Relaxed structures from a DFT study of a Si dangling bond (backed by two O and one Si) near the interface of SiO2 on Si(001) (model 2)

They can include metastable forms and reference structures, such as a clean host or a free molecule. Learned potentials proposed many of the starting structures, and made any amorphous part.

A reaction's end (H7O84Si167, charge +1), relaxed in HSE06:
258
Lattice="12.1738 0 0 0 12.1738 0 0.0833 -0.0539 29.9199" pbc="T T T"
H 12.112 8.165 0.071
Si 9.052 6.946 0.222
Si 7.02 10.745 0.543
Si 4.113 5.261 0.686
O 7.843 7.928 0.692
Si 0.941 0.397 0.814
O 8.604 5.575 0.952
Si 10.052 3.007 1.093
O 3.908 6.809 1.095
Si 11.151 7.75 1.105
H 3.529 1.23 1.181
Si 4.917 1.758 1.244
Si 0.012 4.098 1.23
O 2.052 11.428 1.173
Si 10.914 11.636 1.266
O 2.994 9.105 1.915
Si 7.315 8.851 1.954
Si 6.157 0.052 2.224
Si 8.74 4.589 2.248
Si 1.134 2.335 2.289
Si 4.746 3.763 2.381
Si 3.553 7.659 2.438
Si 9.93 1.147 2.486
Si 12.05 6.069 2.477
Si 10.999 9.652 2.478
Si 2.521 10.567 2.476
Si 6.744 4.277 3.546
Si 5.598 8.016 3.529
Si 7.939 0.664 3.64
Si 9.036 9.197 3.63
Si 4.364 11.503 3.627
Si 2.958 3.008 3.676
Si 1.797 6.681 3.711
Si 10.276 5.46 3.834
Si 0.639 10.224 3.84
Si 11.656 1.814 3.872
Si 6.142 6.135 4.901
Si 3.683 1.173 4.977
Si 7.316 2.481 4.993
Si 2.399 4.841 5.049
Si 9.645 7.357 5.048
Si 4.949 9.728 5.032
Si 8.5 11.002 5.025
Si 0.054 12.112 5.133
Si 10.982 3.655 5.159
Si 1.231 8.434 5.178
Si 5.495 1.837 6.349
Si 4.301 5.487 6.301
Si 1.9 0.574 6.418
Si 9.121 3.036 6.424
Si 7.866 6.713 6.409
Si 11.507 7.893 6.435
Si 3.112 9.106 6.41
Si 6.714 10.374 6.414
Si 10.342 11.548 6.408
Si 0.626 4.277 6.483
Si 6.105 0.027 7.744
Si 4.896 3.671 7.707
Si 3.695 7.278 7.739
Si 9.743 1.201 7.765
Si 1.258 2.41 7.771
Si 8.516 4.879 7.758
Si 12.155 6.095 7.814
Si 7.289 8.542 7.768
Si 10.947 9.736 7.78
Si 2.497 10.936 7.777
Si 7.927 0.597 9.12
Si 11.585 1.799 9.114
Si 3.084 3.049 9.102
Si 6.705 4.255 9.114
Si 10.331 5.47 9.147
Si 1.85 6.72 9.111
Si 5.476 7.926 9.127
Si 9.115 9.136 9.123
Si 0.631 10.345 9.105
Si 4.305 11.592 9.129
Si 2.47 4.883 10.445
Si 3.689 1.236 10.494
Si 7.299 2.407 10.471
Si 10.945 3.617 10.469
Si 6.117 6.103 10.458
Si 9.733 7.327 10.474
Si 1.248 8.545 10.485
Si 4.883 9.766 10.484
Si 8.53 10.956 10.497
Si 0.036 12.152 10.491
Si 1.868 0.593 11.848
Si 9.116 2.987 11.829
Si 0.628 4.247 11.765
Si 4.306 5.48 11.805
Si 7.924 6.735 11.838
Si 11.556 7.957 11.817
Si 5.503 1.823 11.884
Si 3.058 9.193 11.854
Si 6.699 10.372 11.851
Si 10.372 11.55 11.852
Si 1.262 2.452 13.135
Si 8.47 4.849 13.115
Si 12.172 6.096 13.075
Si 3.732 7.337 13.108
Si 9.73 1.17 13.22
Si 4.944 3.694 13.212
Si 7.346 8.578 13.21
Si 11.038 9.758 13.272
Si 2.45 10.976 13.301
Si 6.041 12.142 13.259
Si 1.842 6.749 14.329
Si 10.316 5.358 14.413
Si 11.615 1.835 14.469
Si 3.101 3.036 14.486
Si 5.526 7.947 14.53
Si 7.882 0.54 14.58
Si 6.757 4.318 14.632
Si 9.135 9.259 14.629
Si 0.633 10.412 14.728
Si 4.259 11.522 14.727
Si 10.04 7.328 15.543
Si 2.455 4.955 15.645
Si 7.391 2.428 15.881
Si 10.97 3.609 15.853
Si 1.362 8.45 15.867
Si 12.163 0.174 16.02
Si 3.658 1.284 15.958
Si 6.128 6.195 15.97
Si 4.89 9.607 16.073
Si 8.503 11.018 16.137
Si 0.605 4.53 16.996
Si 4.037 5.983 17.025
O 7.299 6.728 17.063
Si 11.81 7.434 17.059
Si 5.554 1.928 17.214
Si 9.333 2.569 17.214
Si 10.122 0.249 17.255
Si 3.282 8.26 17.279
Si 1.788 0.958 17.352
Si 6.778 9.942 17.474
O 0.072 5.973 17.625
O 5.27 3.273 18.081
O 6.011 0.748 18.229
H 2.152 12.009 18.249
O 11.386 8.347 18.307
Si 7.358 7.762 18.355
Si 1.452 3.039 18.555
O 9.104 3.311 18.674
Si 4.26 4.374 18.702
O 2.982 8.566 18.859
O 8.878 7.714 18.972
Si 6.035 11.522 19.036
O 2.885 3.61 19.105
O 9.773 10.125 19.245
Si 10.195 8.587 19.365
Si 10.449 11.587 19.414
O 6.303 7.254 19.486
O 4.544 11.279 19.622
O 0.443 2.966 19.812
O 12.026 11.587 19.831
O 4.974 4.977 20.01
Si 8.877 3.159 20.278
O 7.081 11.616 20.266
O 7.863 1.932 20.543
Si 2.918 8.309 20.464
Si 5.434 6.414 20.591
O 9.642 0.067 20.651
O 2.309 12.128 20.745
O 10.873 8.373 20.797
O 4.078 7.253 20.901
O 1.41 7.872 20.857
Si 8.108 0.415 21.047
O 10.294 2.85 20.978
O 8.224 4.463 20.978
Si 3.643 11.219 20.963
Si 0.736 12.034 21.132
Si 11.877 2.712 21.221
O 3.219 9.69 21.224
Si 12.148 7.794 21.615
O 0.162 1.248 21.707
H 7.555 9.304 21.743
O 11.778 6.236 21.755
O 6.342 6.033 21.881
H 7.621 8.727 22.209
O 4.528 11.709 22.207
Si 7.32 4.794 22.299
O 0.623 10.923 22.262
O 0.107 3.749 22.37
H 7.925 0.267 22.489
O 6.524 3.448 22.744
Si 12.013 5.215 22.969
O 12.172 8.575 23.041
Si 12.184 10.13 23.509
O 8.23 5.212 23.574
O 4.955 1.551 23.737
O 1.14 5.739 23.74
Si 4.58 -0.013 23.756
O 10.695 10.705 23.785
O 10.79 5.298 24.001
Si 6.082 2.641 24.083
O 3.125 11.871 24.397
Si 9.406 4.788 24.615
O 5.701 11.372 24.593
O 9.537 3.178 24.741
O 7.321 1.869 24.799
O 0.974 10.364 24.794
O 8.193 10.621 24.784
O 5.595 6.338 24.966
O 6.311 8.862 24.967
Si 9.714 11.082 25.018
O 5.445 3.722 25.086
O 3.217 5.218 25.052
O 9.644 0.529 25.189
Si 1.634 5.39 25.222
Si 6.708 10.379 25.348
Si 8.819 1.907 25.429
Si 2.355 10.921 25.448
Si 4.728 5.087 25.513
O 0.961 3.972 25.658
Si 6.029 7.586 25.896
O 3.302 9.686 25.881
O 9.179 5.465 26.07
O 1.246 6.622 26.201
O 10.303 10.191 26.227
O 2.887 2.4 26.574
O 7.356 7.232 26.744
Si 1.369 2.893 26.802
O 2.069 11.717 26.818
O 0.422 1.556 26.859
O 4.835 7.892 26.937
O 8.753 2.192 27.015
O 6.636 10.55 26.974
O 4.733 5.147 27.127
H 3.614 2.629 27.159
Si 8.263 6.016 27.286
Si 3.712 8.984 27.288
O 11.997 8.502 27.508
Si 1.068 7.43 27.593
Si 11.105 9.871 27.58
Si 0.879 0.21 27.67
O 7.3 4.798 27.772
O 2.404 8.29 27.929
O 11.975 11.204 27.881
O 5.415 2.908 28.1
O 1.181 3.679 28.184
Si 5.767 4.496 28.165
O 5.466 0.283 28.292
O 4.4 10.038 28.32
Si 5.807 10.861 28.358
O 9.283 0.15 28.522
Si 8.86 1.71 28.538
O 9.131 6.582 28.537
O 0.899 6.274 28.733
O 9.98 9.78 28.766
Si 5.844 1.662 29.054
O 1.295 0.696 29.162
O 7.438 1.795 29.292
Si 1.306 4.797 29.317
O 9.845 2.65 29.409
O 5.482 5.117 29.618
Si 9.385 11.087 29.596
O 2.862 4.762 29.807
